Relaxed structures: Fm-3m Rh(100) on Fm-3m LaN(100)

2 cells of Rh(100) on 1 of LaN(100), with [010] along [011]; the film is strained by −1.4% and −1.4% in the plane and +1.3% along its normal. The learned potential PET-MAD placed the film on the substrate, for up to three pairs of terminations. DFT then relaxed up to 6 Å on each side of the interface, with the rest of the substrate held and the rest of the film rigid, and the same atoms of each slab alone.

The interface (9 La, 9 N and 14 Rh atoms), relaxed in r2SCAN+rVV10:
32
Lattice="3.7406 0 0 0 3.7406 0 0 0 48" pbc="T T F"
La 0.002 0.002 6.695
N 1.864 1.858 6.788
N 3.737 0.003 9.14
La 1.873 1.87 9.221
La 0 0 11.816
N 1.87 1.87 11.816
N 0 0 14.461
La 1.87 1.87 14.461
La 0 0 17.106
N 1.87 1.87 17.106
N 0 0 19.751
La 1.87 1.87 19.751
La 0 0 22.396
N 1.87 1.87 22.396
N 0.001 0.001 25.009
La 1.869 1.87 25.025
La 3.74 0 27.57
N 1.869 1.871 27.562
Rh 1.868 1.872 29.701
Rh 3.738 0.003 30.151
Rh 1.868 0.002 31.913
Rh 3.738 1.873 31.913
Rh 3.738 0.002 33.836
Rh 1.868 1.873 33.828
Rh 1.868 0.002 35.74
Rh 3.738 1.873 35.74
Rh 3.738 0.003 37.657
Rh 1.868 1.873 37.657
Rh 1.868 0.001 39.569
Rh 3.738 1.871 39.569
Rh 0 0.002 41.413
Rh 1.87 1.872 41.413

The slab of Fm-3m LaN(100) alone (9 La and 9 N atoms), relaxed in r2SCAN+rVV10:
18
Lattice="3.7406 0 0 0 3.7406 0 0 0 34.56" pbc="T T F"
La 0.002 0.002 6.866
N 1.864 1.858 6.96
N 3.737 0.003 9.312
La 1.873 1.87 9.393
La 0 0 11.988
N 1.87 1.87 11.988
N 0 0 14.632
La 1.87 1.87 14.632
La 0 0 17.277
N 1.87 1.87 17.277
N 0 0 19.922
La 1.87 1.87 19.922
La 0 0 22.567
N 1.87 1.87 22.567
N 0.012 0.005 25.35
La 1.882 1.874 25.254
N 1.769 1.83 27.659
La 0.043 0.016 27.813

The strained slab of Fm-3m Rh(100) alone (14 Rh atoms), relaxed in r2SCAN+rVV10:
14
Lattice="3.7406 0 0 0 3.7406 0 0 0 25.6" pbc="T T F"
Rh 3.735 0.004 7.107
Rh 1.865 1.874 7.106
Rh 1.865 0.004 8.963
Rh 3.735 1.874 8.963
Rh 3.735 0.004 10.885
Rh 1.865 1.874 10.885
Rh 1.865 0.004 12.8
Rh 3.735 1.874 12.8
Rh 3.735 0.004 14.718
Rh 1.865 1.875 14.718
Rh 1.865 0.003 16.629
Rh 3.735 1.873 16.629
Rh 3.738 0.004 18.474
Rh 1.867 1.874 18.474
